Relaxed crystal structures

Y2MgNi2 (P4/mbm), relaxed in r2SCAN+rVV10:
{"group": "P4/mbm", "cell": {"a": 7.311, "c": 3.737}, "sites": [["Y", "4h", 0.1754, 0.6754, 0.5], ["Ni", "4g", 0.383, 0.883, 0], ["Mg", "2a", 0, 0, 0]]}

Y2Tc3NiSi4 (P-4m2), relaxed in r2SCAN+rVV10:
{"group": "P-4m2", "cell": {"a": 4.033, "c": 10.051}, "sites": [["Y", "2g", 0, 0.5, 0.2564], ["Tc", "1a", 0, 0, 0], ["Tc", "1b", 0.5, 0.5, 0], ["Tc", "1c", 0.5, 0.5, 0.5], ["Ni", "1d", 0, 0, 0.5], ["Si", "2g", 0, 0.5, 0.8664], ["Si", "2g", 0, 0.5, 0.6202]]}

Y2Tc3NiB4 (P-4m2), no spin, relaxed in r2SCAN+rVV10:
{"group": "P-4m2", "cell": {"a": 3.745, "c": 9.753}, "sites": [["Y", "2g", 0, 0.5, 0.2592], ["Tc", "1a", 0, 0, 0], ["Tc", "1b", 0.5, 0.5, 0], ["Tc", "1c", 0.5, 0.5, 0.5], ["Ni", "1d", 0, 0, 0.5], ["B", "2g", 0, 0.5, 0.8841], ["B", "2g", 0, 0.5, 0.5967]]}

Y2Tc3NiP4 (P-4m2), relaxed in r2SCAN+rVV10:
{"group": "P-4m2", "cell": {"a": 4.023, "c": 9.61}, "sites": [["Y", "2g", 0, 0.5, 0.2519], ["Tc", "1a", 0, 0, 0], ["Tc", "1b", 0.5, 0.5, 0], ["Tc", "1c", 0.5, 0.5, 0.5], ["Ni", "1d", 0, 0, 0.5], ["P", "2g", 0, 0.5, 0.8768], ["P", "2g", 0, 0.5, 0.6239]]}

LiY2Ni2 (P4/mbm), relaxed in r2SCAN+rVV10:
{"group": "P4/mbm", "cell": {"a": 7.296, "c": 3.674}, "sites": [["Y", "4h", 0.1763, 0.6763, 0.5], ["Ni", "4g", 0.3843, 0.8843, 0], ["Li", "2a", 0, 0, 0]]}

Y3Tc5NiSi6 (F222), relaxed in r2SCAN+rVV10:
{"group": "F222", "cell": {"a": 5.663, "b": 17.513, "c": 10.038}, "sites": [["Y", "4c", 0.25, 0.25, 0.25], ["Y", "8i", 0.25, 0.5828, 0.25], ["Ni", "4a", 0, 0, 0], ["Tc", "4b", 0, 0, 0.5], ["Tc", "8f", 0, 0.1654, 0], ["Tc", "8f", 0, 0.3345, 0], ["Si", "8h", 0.25, 0.25, 0.6274], ["Si", "16k", 0.2471, 0.5802, 0.6256]]}

Li2Y4NiO8 (C2/m), relaxed in r2SCAN+rVV10:
{"group": "C2/m", "cell": {"a": 11.691, "b": 6.729, "c": 5.177, "beta": 114.24}, "sites": [["Ni", "2a", 0, 0, 0], ["Li", "4e", 0.25, 0.25, 0], ["Y", "4i", 0.2643, 0, 0.5551], ["Y", "4h", 0, 0.2529, 0.5], ["O", "4i", 0.8766, 0, 0.2366], ["O", "4i", 0.3676, 0, 0.2768], ["O", "8j", 0.125, 0.2213, 0.2609]]}
